Relaxed surfaces of CoNiPt (Cmcm)

Miller indices refer to the conventional cell with roughly a = 3.6 Å, b = 11.0 Å, c = 3.7 Å. A slab's termination, or an adsorbate's site, needn't be the most stable one. Unless it was free, the lattice is the bulk crystal's, which may come from another functional.

A (131) slab (10 Co, 10 Ni and 10 Pt atoms, net moment 32.6 μB), relaxed in r2SCAN:
30
Lattice="5.1961 0 0 -1.2015 6.7782 0 0 0 22.7975" pbc="T T F"
Pt 2.026 2.557 7.11
Ni 0.743 0.349 7.215
Ni 3.291 0.329 7.219
Co 4.644 2.662 7.173
Pt 0.75 4.924 7.163
Co 3.358 4.95 7.241
Co 2.025 1.108 9.241
Pt 4.608 1.063 9.227
Co 0.762 3.411 9.262
Pt 3.349 3.423 9.323
Ni -0.51 5.631 9.293
Ni 2.064 5.635 9.289
Pt 0.694 1.926 11.412
Co 3.293 1.89 11.412
Ni -0.563 4.142 11.396
Ni 2.025 4.129 11.402
Pt 0.768 6.345 11.386
Co 3.364 6.381 11.385
Ni 1.972 2.64 13.505
Ni 4.594 2.636 13.508
Pt 3.309 4.848 13.474
Co 0.7 4.86 13.535
Co 0.638 0.385 13.556
Pt 3.251 0.43 13.57
Ni 1.92 1.143 15.582
Ni 4.568 1.164 15.579
Pt 0.712 3.347 15.634
Co 3.3 3.321 15.557
Co 2.014 5.609 15.625
Pt -0.564 5.714 15.688

A (010) slab (4 Co, 4 Ni and 4 Pt atoms, net moment 13.3 μB), relaxed in r2SCAN:
12
Lattice="3.7199 0 0 0 3.628 0 0 0 23.4205" pbc="T T F"
Pt 1.86 0.907 7.185
Co 0 2.721 7.202
Ni 0 0.907 8.941
Ni 1.86 2.721 8.956
Pt 0 2.721 10.73
Co 1.86 0.907 10.773
Co 1.86 2.721 12.648
Pt 0 0.907 12.69
Ni 1.86 0.907 14.464
Ni 0 2.721 14.48
Co 0 0.907 16.218
Pt 1.86 2.721 16.235

A (130) slab (8 Co, 8 Ni and 8 Pt atoms, net moment 26.4 μB), relaxed in r2SCAN:
24
Lattice="3.628 0 0 0 7.8678 0 0 0 23.4302" pbc="T T F"
Pt 2.721 1.948 7.23
Ni 2.721 4.486 7.28
Co 2.721 7.279 7.272
Pt 0.907 5.855 8.305
Co 0.907 0.676 8.407
Ni 0.907 3.254 8.433
Co 2.721 4.566 9.735
Ni 2.721 1.937 9.778
Pt 2.721 7.229 9.825
Pt 0.907 3.223 11.012
Ni 0.907 0.646 11.057
Co 0.907 5.896 11.1
Co 2.721 1.925 12.33
Pt 2.721 4.598 12.418
Ni 2.721 7.175 12.373
Pt 0.907 0.592 13.605
Co 0.907 3.254 13.695
Ni 0.907 5.884 13.652
Ni 2.721 4.567 14.997
Co 2.721 7.145 15.023
Pt 2.721 1.966 15.125
Co 0.907 0.542 16.158
Ni 0.907 3.335 16.15
Pt 0.907 5.873 16.2
